Relaxed structures: R32 Ni3S2(10-11) on Pm-3m Ti3InN(100)

5 cells of Ni3S2(10-11) on 5 of Ti3InN(100), with [2-1-1-3] along [012]; the film is strained by +4.4% and +3.4% in the plane and −3.7% along its normal. The learned potential PET-MAD placed the film on the substrate, for up to three pairs of terminations. DFT then relaxed up to 6 Å on each side of the interface, with the rest of the substrate held and the rest of the film rigid, and the same atoms of each slab alone.

The interface (15 In, 15 N, 45 Ni, 30 S and 45 Ti atoms), relaxed in r2SCAN+rVV10:
150
Lattice="4.1785 8.3571 0 -8.3571 4.1785 0 0 0 35.84" pbc="T T F"
In -4.18 4.176 6.761
In -0.001 4.176 6.761
In -4.18 8.355 6.761
In -0.001 8.355 6.761
In 4.177 8.355 6.761
Ti -2.09 2.089 6.949
Ti -6.269 6.268 6.949
Ti -2.09 6.268 6.949
Ti 2.088 6.268 6.949
Ti -2.09 10.447 6.949
Ti -0.004 2.088 8.878
Ti -6.266 4.18 8.882
Ti -2.088 4.18 8.882
Ti 2.091 4.18 8.882
Ti -4.183 6.267 8.878
Ti -0.005 6.267 8.878
Ti -2.088 8.359 8.882
Ti 2.091 8.359 8.882
Ti -4.183 10.445 8.878
Ti -0.005 10.445 8.878
N -2.092 2.091 9.002
N -6.271 6.269 9.002
N -2.092 6.269 9.002
N 2.086 6.269 9.002
N -2.092 10.448 9.002
In 0.001 0.003 11.028
Ti -2.086 2.092 11.039
In -4.178 4.181 11.028
In 0.001 4.181 11.028
Ti -6.265 6.27 11.039
Ti -2.086 6.27 11.039
Ti 2.092 6.27 11.039
In -4.178 8.36 11.028
In 0.001 8.36 11.028
Ti -2.086 10.449 11.039
Ti -4.169 2.085 13.126
Ti -0.018 2.069 13.149
Ti -6.268 4.177 13.132
Ti -2.094 4.155 13.13
Ti 2.073 4.187 13.116
N -6.28 6.27 13.077
Ti -4.176 6.257 13.124
N -2.086 6.252 13.107
Ti 0.001 6.255 13.131
N 2.091 6.279 13.11
Ti -2.056 8.345 13.135
N -2.088 10.44 13.09
N -2.094 2.073 13.157
Ti 2.068 8.359 13.159
Ti -4.178 10.464 13.154
Ti -6.279 6.261 15.135
Ti -2.072 6.215 15.195
Ti 2.042 6.221 15.204
In -4.18 8.342 15.196
Ti -2.059 10.453 15.162
Ti -2.15 2.095 15.295
In -4.19 4.166 15.271
In -0.022 4.159 15.275
In 0.002 8.337 15.319
In 4.133 8.34 15.316
N -6.289 6.255 17.097
N -2.143 10.444 17.111
N 2.122 6.174 17.195
N -2.098 6.274 17.196
N -2.151 2.029 17.405
Ti -0.001 2.077 17.44
Ti -2.09 4.179 17.521
Ti -4.237 6.241 17.471
Ti -2.162 8.325 17.471
Ti -4.185 10.309 17.463
Ti -4.263 2.171 17.622
Ti 2.05 4.108 17.577
Ti -6.402 4.207 17.63
Ti 0.012 6.241 17.683
Ti 1.919 8.245 17.673
S -4.211 8.24 18.786
Ni 0.184 3.937 19.091
Ni -4.331 4.694 19.143
Ni -0.48 8.513 19.143
Ni -1.891 2.13 19.302
S -7.906 5.022 19.421
Ni -3.287 11.283 19.598
S 1.051 7.132 19.696
S -2.21 4.503 19.793
S -1.199 10.533 19.769
Ni -6.342 6.473 20.089
Ni 2.927 8.133 20.285
Ni -2.87 8.986 20.279
Ni -0.623 5.878 20.358
Ni -3.735 3.153 20.904
S 0.989 3.918 21.198
S -5.132 5.033 21.281
Ni -4.004 6.942 21.33
S -2.439 1.429 21.396
Ni 1.851 5.986 21.385
S -1.821 7.412 21.418
S -4.277 10.592 21.426
Ni -1.248 3.545 21.455
Ni -7.353 4.447 21.491
Ni -0.581 9.364 21.503
Ni 1.67 4.461 23.308
Ni -4.184 5.342 23.287
Ni -3.359 11.167 23.329
S 0.363 0.98 23.424
Ni -1.644 1.994 23.354
S -2.116 4.303 23.383
S 1.183 6.784 23.381
S -4.655 7.623 23.369
Ni -0.861 7.815 23.351
S -1.331 10.162 23.42
Ni -3.788 3.037 24.321
Ni -0.445 5.544 24.321
Ni -6.295 6.38 24.321
Ni 2.898 8.051 24.321
Ni -2.952 8.887 24.321
S -2.576 1.35 25.231
S 0.767 3.857 25.231
S -5.083 4.693 25.231
S -1.74 7.2 25.231
S -4.247 10.543 25.231
Ni -1.474 3.461 25.314
Ni -7.324 4.296 25.314
Ni 1.869 5.968 25.314
Ni -3.981 6.804 25.314
Ni -0.639 9.311 25.314
Ni -1.7 1.865 27.153
Ni 1.643 4.372 27.153
Ni -4.207 5.208 27.153
Ni -0.864 7.715 27.153
Ni -3.372 11.058 27.153
S 0.375 0.888 27.266
S -2.132 4.231 27.266
S 1.211 6.738 27.266
S -4.639 7.574 27.266
S -1.296 10.081 27.266
Ni -3.752 3.002 28.231
Ni -0.409 5.509 28.231
Ni -6.259 6.344 28.231
Ni 2.934 8.016 28.231
Ni -2.916 8.851 28.231
Ni -1.291 3.31 29.037
Ni -7.141 4.146 29.037
Ni 2.052 5.817 29.037
Ni -3.798 6.653 29.037
Ni -0.455 9.16 29.037
S -2.507 1.396 29.157
S 0.836 3.903 29.157
S -5.014 4.739 29.157
S -1.671 7.246 29.157
S -4.178 10.589 29.157

The strained slab of R32 Ni3S2(10-11) alone (45 Ni and 30 S atoms), relaxed in r2SCAN+rVV10:
75
Lattice="4.1785 8.3571 0 -8.3571 4.1785 0 0 0 23.04" pbc="T T F"
S 0.405 0.817 6.664
S -2.102 4.16 6.665
S 1.24 6.667 6.664
S -4.61 7.503 6.664
S -1.267 10.01 6.664
Ni -1.483 1.978 6.79
Ni 1.86 4.485 6.789
Ni -3.99 5.321 6.79
Ni -0.647 7.828 6.79
Ni -3.154 11.171 6.789
Ni -3.76 2.971 7.603
Ni -0.417 5.478 7.603
Ni -6.267 6.314 7.603
Ni 2.926 7.986 7.603
Ni -2.924 8.822 7.603
S -2.546 1.326 8.557
S 0.797 3.833 8.557
S -5.053 4.669 8.557
S -1.71 7.176 8.557
S -4.217 10.518 8.557
Ni -1.449 3.482 8.677
Ni -7.299 4.317 8.677
Ni 1.894 5.988 8.676
Ni -3.956 6.825 8.677
Ni -0.613 9.332 8.677
Ni -1.685 1.88 10.522
Ni 1.658 4.387 10.522
Ni -4.192 5.223 10.522
Ni -0.85 7.73 10.522
Ni -3.357 11.073 10.522
S 0.347 0.873 10.6
S -2.16 4.216 10.6
S 1.183 6.723 10.6
S -4.668 7.559 10.6
S -1.325 10.066 10.6
Ni -3.798 2.943 11.521
Ni -0.455 5.45 11.521
Ni -6.305 6.285 11.521
Ni 2.888 7.957 11.521
Ni -2.962 8.793 11.521
S 0.757 3.763 12.43
S -5.093 4.599 12.43
S -1.75 7.106 12.43
S 1.593 9.613 12.43
S -4.257 10.449 12.43
Ni -1.484 3.366 12.513
Ni -7.334 4.202 12.513
Ni 1.859 5.873 12.513
Ni -3.991 6.709 12.513
Ni -0.648 9.216 12.513
Ni -1.71 1.771 14.352
Ni 1.633 4.278 14.352
Ni -4.217 5.114 14.352
Ni -0.874 7.621 14.352
Ni -3.381 10.964 14.352
S 0.366 0.794 14.465
S -2.142 4.137 14.465
S 1.201 6.644 14.465
S -4.649 7.48 14.465
S -1.306 9.987 14.465
Ni -3.761 2.907 15.43
Ni -0.418 5.414 15.43
Ni -6.269 6.25 15.43
Ni 2.924 7.921 15.43
Ni -2.926 8.757 15.43
Ni -1.301 3.216 16.236
Ni -7.151 4.051 16.236
Ni 2.042 5.723 16.236
Ni -3.808 6.558 16.236
Ni -0.465 9.065 16.236
S -2.517 1.302 16.357
S 0.826 3.809 16.357
S -5.024 4.644 16.357
S -1.681 7.152 16.357
S -4.188 10.495 16.357

The interface (15 In, 15 N, 45 Ni, 30 S and 45 Ti atoms), relaxed in r2SCAN+rVV10:
150
Lattice="4.1785 8.3571 0 -8.3571 4.1785 0 0 0 35.84" pbc="T T F"
N -2.089 2.086 6.755
N -6.268 6.265 6.755
N -2.089 6.265 6.755
N 2.089 6.265 6.755
N -2.089 10.444 6.755
Ti -0.004 2.089 7.009
Ti -6.272 4.175 7.01
Ti -2.093 4.175 7.01
Ti 2.086 4.175 7.01
Ti -4.182 6.267 7.009
Ti -0.004 6.267 7.009
Ti -2.093 8.354 7.01
Ti 2.086 8.354 7.01
Ti -4.182 10.446 7.009
Ti -0.004 10.446 7.009
In -0.003 0.002 8.998
Ti -2.092 2.091 8.984
In -4.181 4.18 8.998
In -0.003 4.18 8.998
Ti -6.271 6.269 8.984
Ti -2.092 6.269 8.984
Ti 2.086 6.269 8.984
In -4.181 8.359 8.998
In -0.003 8.359 8.998
Ti -2.092 10.448 8.984
N -2.095 2.092 11.089
Ti -0.008 2.086 11.064
Ti -6.268 4.182 11.065
Ti -2.09 4.182 11.065
Ti 2.089 4.182 11.065
N -6.273 6.27 11.089
Ti -4.186 6.265 11.064
N -2.095 6.27 11.089
Ti -0.008 6.265 11.064
N 2.084 6.27 11.089
Ti -2.09 8.36 11.065
Ti 2.089 8.36 11.065
Ti -4.186 10.443 11.064
N -2.095 10.449 11.089
Ti -0.008 10.443 11.064
Ti -2.104 2.055 13.149
In -4.185 4.182 13.161
In 0.002 4.179 13.168
Ti -6.273 6.284 13.156
Ti -2.075 6.306 13.154
Ti 2.086 6.263 13.196
In 0.003 8.345 13.172
In 4.164 8.329 13.154
In -4.185 8.371 13.159
Ti -2.092 10.407 13.174
Ti -0.024 2.024 15.206
N -2.113 2.056 15.23
Ti -6.311 4.163 15.175
Ti -2.087 4.172 15.191
N -2.075 6.278 15.228
Ti -4.176 6.361 15.228
N 2.092 6.244 15.344
N -6.279 6.267 15.254
Ti 0.023 6.273 15.303
Ti 2.071 8.31 15.306
Ti -6.258 8.357 15.292
Ti -2.067 8.368 15.319
Ti -4.191 10.409 15.294
N -2.101 10.436 15.295
Ti -0.02 10.426 15.263
In -4.215 4.267 17.095
In -0.062 4.054 17.203
In -4.153 12.491 17.248
Ti -2.215 2.228 17.323
Ti -2.002 6.224 17.284
Ti -6.252 6.287 17.353
In -4.146 8.365 17.41
In 0.058 8.404 17.434
Ti -1.977 10.493 17.408
Ti 1.917 6.163 17.493
Ni -4.208 10.48 19.133
Ni -1.464 7.219 19.408
S -2.965 3.404 19.466
Ni 0.982 3.752 19.473
Ni -5.018 4.556 19.458
S 0.452 6 19.491
Ni 1.584 9.507 19.504
S -5.502 6.779 19.551
S -2.168 9.481 19.578
S -0.595 0.299 19.674
Ni -1.289 4.773 20.149
Ni -3.792 8.105 20.174
Ni -7.171 5.603 20.435
Ni 2.052 7.236 20.375
Ni -0.47 10.651 20.416
S -2.517 6.463 21.277
S -5.042 9.805 21.279
S -0.051 3.153 21.353
S -5.91 3.941 21.379
S 0.708 8.926 21.432
Ni -3.966 11.841 21.418
Ni -2.281 2.719 21.451
Ni 1.042 5.202 21.454
Ni -4.757 6.058 21.452
Ni -1.505 8.577 21.47
Ni 0.793 3.642 23.328
Ni -5.05 4.476 23.328
Ni -1.726 6.969 23.308
Ni 1.637 9.491 23.33
Ni -4.232 10.312 23.315
S -3.01 3.459 23.39
S 0.316 5.963 23.395
S -5.515 6.805 23.389
S 3.666 8.45 23.384
S -2.216 9.313 23.413
Ni -1.321 4.697 24.318
Ni -7.171 5.533 24.318
Ni 2.022 7.204 24.318
Ni -3.828 8.04 24.318
Ni -0.485 10.547 24.318
S -0.108 3.01 25.227
S -5.958 3.846 25.227
S -2.615 6.353 25.227
S 0.728 8.86 25.227
S -5.123 9.696 25.227
Ni -2.35 2.614 25.31
Ni 0.993 5.121 25.31
Ni -4.857 5.956 25.31
Ni -1.514 8.463 25.31
Ni -4.021 11.806 25.31
Ni 0.767 3.525 27.15
Ni -5.083 4.361 27.15
Ni -1.74 6.868 27.15
Ni 1.603 9.375 27.15
Ni -4.247 10.211 27.15
S -3.007 3.384 27.262
S 0.336 5.891 27.262
S -5.514 6.727 27.262
S 3.678 8.398 27.262
S -2.172 9.234 27.262
Ni -1.284 4.661 28.227
Ni -7.134 5.497 28.227
Ni 2.059 7.169 28.227
Ni -3.791 8.004 28.227
Ni -0.449 10.511 28.227
Ni -2.166 2.463 29.034
Ni 1.176 4.97 29.034
Ni -4.674 5.806 29.034
Ni -1.331 8.313 29.034
Ni -3.838 11.655 29.034
S -0.039 3.056 29.154
S -5.889 3.892 29.154
S -2.546 6.399 29.154
S 0.796 8.906 29.154
S -5.054 9.742 29.154
